Relaxed surfaces of HfSi2 (Cmcm)

Miller indices refer to the conventional cell with roughly a = 3.7 Å, b = 14.6 Å, c = 3.6 Å. A slab's termination, or an adsorbate's site, needn't be the most stable one. Unless it was free, the lattice is the bulk crystal's, which may come from another functional.

A (021) slab (8 Hf and 16 Si atoms), relaxed in r2SCAN:
24
Lattice="3.6555 0 0 1.8277 8.1524 0 0 0 27.0981" pbc="T T F"
Si 3.655 5.734 7.48
Si 3.655 1.953 7.874
Hf 1.828 7.484 8.596
Hf 1.828 4.006 8.735
Si 1.828 1.275 9.396
Si 3.655 5.894 9.8
Si 3.655 3.689 10.685
Si 3.655 0.411 11.128
Hf 1.828 5.859 11.777
Hf 1.828 2.294 12.088
Si 3.655 7.759 12.725
Si 3.655 4.337 13.026
Si 3.655 2.203 14.072
Si 1.828 6.933 14.373
Hf 1.828 4.247 15.01
Hf 1.828 0.681 15.321
Si 3.655 6.13 15.97
Si 3.655 2.851 16.413
Si 3.655 0.646 17.298
Si 1.828 5.265 17.702
Hf 1.828 2.534 18.363
Hf 3.655 7.209 18.502
Si 3.655 4.587 19.224
Si 3.655 0.807 19.618

A (021) slab with Hf beyond the crystal's formula (16 Hf and 30 Si atoms), relaxed in r2SCAN:
46
Lattice="7.3109 0 0 1.8277 8.1524 0 0 0 27.0981" pbc="T T F"
Si 7.309 5.688 7.482
Si 7.314 1.895 7.919
Si 3.664 1.965 7.902
Hf 5.572 7.493 8.649
Hf 1.745 7.466 8.665
Hf 1.771 3.909 8.788
Hf 5.538 3.921 8.78
Si 1.836 1.227 9.406
Si 5.485 1.265 9.452
Si 3.664 5.813 9.543
Si 7.305 5.866 9.821
Si 3.656 3.741 10.703
Si 7.309 3.69 10.742
Si 3.651 0.415 11.14
Si 7.316 0.418 11.147
Hf 1.853 5.862 11.748
Hf 5.457 5.858 11.75
Hf 1.834 2.3 12.084
Hf 5.477 2.302 12.097
Si 7.311 7.75 12.74
Si 3.656 7.754 12.732
Si 3.652 4.333 13.039
Si 7.315 4.371 13.037
Si 3.652 2.169 14.061
Si 7.315 2.207 14.059
Si 1.827 6.938 14.366
Si 5.483 6.943 14.358
Hf 1.821 4.24 15.014
Hf 5.489 4.238 15.001
Hf 5.509 0.682 15.348
Hf 1.802 0.678 15.35
Si 3.651 6.122 15.951
Si 7.315 6.125 15.958
Si 7.31 2.799 16.395
Si 3.658 2.85 16.357
Si 3.661 0.674 17.277
Si 7.303 0.728 17.555
Si 5.482 5.275 17.646
Si 1.819 5.313 17.692
Hf 1.885 2.631 18.31
Hf 5.428 2.619 18.318
Hf 3.738 7.227 18.433
Hf 7.222 7.2 18.449
Si 3.652 4.645 19.179
Si 7.302 4.575 19.196
Si 3.657 0.852 19.616

A (021) slab (16 Hf and 32 Si atoms), relaxed in r2SCAN:
48
Lattice="7.3109 0 0 1.8277 8.1524 0 0 0 28.9711" pbc="T T F"
Si 7.317 7.415 8.032
Si 3.656 4.106 8.421
Si 7.387 0.479 8.842
Si 3.565 0.403 8.888
Hf 1.819 5.89 9.529
Hf 5.485 5.876 9.55
Hf 1.876 2.324 9.745
Hf 5.442 2.312 9.736
Si 3.639 7.729 10.408
Si 7.312 4.224 10.494
Si 7.304 7.803 10.491
Si 3.655 4.321 10.751
Si 3.65 2.147 11.697
Si 7.317 2.17 11.667
Si 1.824 6.935 12.049
Si 5.482 6.934 12.059
Hf 1.804 4.236 12.694
Hf 5.508 4.236 12.706
Hf 1.823 0.673 13.005
Hf 5.488 0.696 13.021
Si 3.655 6.111 13.687
Si 7.311 6.13 13.673
Si 7.316 2.722 14.004
Si 3.651 2.757 13.999
Si 7.315 0.528 14.972
Si 3.651 0.563 14.967
Si 1.828 5.326 15.284
Si 5.483 5.308 15.299
Hf 1.833 2.612 15.966
Hf 5.479 2.59 15.95
Hf 3.68 7.202 16.278
Hf 7.286 7.202 16.265
Si 3.659 4.502 16.922
Si 7.312 4.504 16.912
Si 3.65 1.115 17.304
Si 7.316 1.139 17.274
Si 1.829 7.117 18.22
Si 5.49 3.635 18.48
Si 5.482 7.214 18.477
Si 1.844 3.709 18.563
Hf 1.78 0.961 19.226
Hf 5.524 0.974 19.235
Hf 3.665 5.548 19.442
Hf 7.309 5.562 19.422
Si 3.579 2.807 20.129
Si 7.401 2.882 20.083
Si 1.827 7.332 20.55
Si 5.477 4.023 20.939

A (021) slab with Si2 beyond the crystal's formula (12 Hf and 26 Si atoms), relaxed in r2SCAN:
38
Lattice="7.3109 0 0 1.8277 8.1524 0 0 0 25.7125" pbc="T T F"
Si 7.332 7.831 8.205
Si 7.29 3.997 8.345
Si 3.675 4.133 8.374
Si 0.359 0.443 8.718
Si 3.356 0.454 8.762
Hf 1.787 5.904 9.478
Hf 5.523 5.906 9.486
Hf 5.474 2.322 9.662
Hf 1.84 2.421 9.713
Si 3.653 7.725 10.482
Si 7.306 7.757 10.579
Si 3.666 4.345 10.689
Si 7.299 4.306 10.668
Si 7.308 2.126 11.666
Si 3.659 2.165 11.684
Si 1.838 6.944 12.031
Si 5.475 6.94 12.047
Hf 1.822 4.234 12.674
Hf 5.49 4.219 12.67
Hf 1.834 0.679 13.039
Hf 5.476 0.694 13.042
Si 3.645 6.121 13.681
Si 7.319 6.126 13.666
Si 7.307 2.748 14.028
Si 3.658 2.787 14.046
Si 3.668 0.606 15.044
Si 7.3 0.568 15.023
Si 5.488 5.308 15.133
Si 1.83 5.34 15.231
Hf 1.815 2.491 15.999
Hf 5.493 2.591 16.051
Hf 3.696 7.161 16.234
Hf 7.271 7.16 16.227
Si 3.297 4.47 16.994
Si 7.61 4.459 16.95
Si 7.291 0.78 17.339
Si 3.676 0.916 17.368
Si 5.463 5.234 17.508

A (021) slab with Si4 beyond the crystal's formula (12 Hf and 28 Si atoms), relaxed in r2SCAN:
40
Lattice="7.3109 0 0 1.8277 8.1524 0 0 0 26.4084" pbc="T T F"
Si 3.835 6.346 7.655
Si 0.851 0.102 8.68
Si 7.317 3.992 8.709
Si 3.639 4.164 8.652
Si 7.576 8.014 8.67
Si 3.472 0.36 9.128
Hf 1.792 5.905 9.83
Hf 5.565 5.918 9.827
Hf 1.858 2.359 10.014
Hf 5.421 2.397 10.005
Si 3.655 7.717 10.877
Si 7.317 4.268 11.027
Si 3.656 4.368 11.029
Si 7.302 7.799 10.968
Si 7.312 2.071 11.957
Si 3.644 2.195 12.041
Si 5.497 6.933 12.397
Si 1.822 6.957 12.378
Hf 1.818 4.233 13.022
Hf 5.494 4.193 13.001
Hf 1.837 0.68 13.387
Hf 5.472 0.72 13.408
Si 3.661 6.108 14.03
Si 7.298 6.132 14.012
Si 7.323 2.718 14.368
Si 3.655 2.842 14.452
Si 7.31 0.545 15.379
Si 3.649 0.645 15.382
Si 5.492 5.266 15.441
Si 1.828 5.348 15.532
Hf 5.545 2.516 16.403
Hf 1.797 2.554 16.394
Hf 7.229 7.147 16.581
Hf 3.691 7.16 16.579
Si 7.494 4.553 17.281
Si 3.649 0.921 17.699
Si 2.805 4.811 17.729
Si 5.218 5.051 17.738
Si 7.327 0.749 17.756
Si 1.649 6.719 18.754

A (021) slab with Si8 beyond the crystal's formula (12 Hf and 32 Si atoms), relaxed in r2SCAN:
44
Lattice="7.3109 0 0 1.8277 8.1524 0 0 0 29.6608" pbc="T T F"
Si 5.682 7.19 8.945
Si 4.309 1.847 9.151
Si 6.794 1.99 9.235
Si 3.568 6.183 9.373
Si 3.7 3.989 10.196
Si 7.28 4.066 10.308
Si 7.351 0.352 10.823
Si 3.672 0.407 10.964
Hf 1.848 5.847 11.442
Hf 5.466 5.865 11.464
Hf 1.808 2.365 11.707
Hf 5.478 2.357 11.746
Si 3.64 7.794 12.394
Si 7.349 7.772 12.351
Si 3.656 4.315 12.645
Si 7.297 4.282 12.673
Si 7.318 2.114 13.655
Si 3.646 2.175 13.669
Si 1.825 6.928 14.029
Si 5.489 6.937 14.048
Hf 1.828 4.229 14.675
Hf 5.476 4.23 14.671
Hf 1.828 0.683 14.986
Hf 5.491 0.683 14.99
Si 3.658 6.137 15.632
Si 7.305 6.129 15.613
Si 7.321 2.738 15.992
Si 3.649 2.798 16.006
Si 3.67 0.631 16.987
Si 7.31 0.598 17.016
Si 1.843 5.271 17.266
Si 5.445 5.293 17.309
Hf 5.488 2.556 17.914
Hf 1.847 2.548 17.953
Hf 3.635 7.219 18.219
Hf 7.328 7.2 18.197
Si 7.295 4.506 18.697
Si 3.616 4.561 18.838
Si 3.686 0.846 19.353
Si 7.267 0.924 19.465
Si 1.915 6.882 20.288
Si 4.172 2.923 20.425
Si 6.657 3.066 20.51
Si 7.112 5.876 20.715

A (021) slab with Si8 beyond the crystal's formula (6 Hf and 20 Si atoms), relaxed in r2SCAN:
26
Lattice="3.6555 0 0 1.8277 8.1524 0 0 0 28.2848" pbc="T T F"
Si 1.827 4.807 8.086
Si 3.656 0.825 8.25
Si 3.657 7.474 8.285
Si 1.828 2.5 8.488
Si 3.656 5.453 9.511
Si 3.656 2.072 10.282
Hf 1.828 7.527 10.755
Hf 1.828 3.92 10.994
Si 1.828 1.199 11.765
Si 3.655 5.954 11.936
Si 3.655 3.8 12.979
Si 3.656 0.414 13.344
Hf 1.828 5.855 13.969
Hf 1.828 2.313 14.316
Si 3.655 7.754 14.941
Si 3.656 4.368 15.305
Si 3.655 2.213 16.349
Si 1.827 6.968 16.52
Hf 1.828 4.248 17.291
Hf 1.828 0.64 17.53
Si 3.655 6.096 18.003
Si 3.655 2.715 18.774
Si 1.827 5.668 19.797
Si 3.654 0.694 20
Si 3.655 7.342 20.035
Si 1.828 3.36 20.198
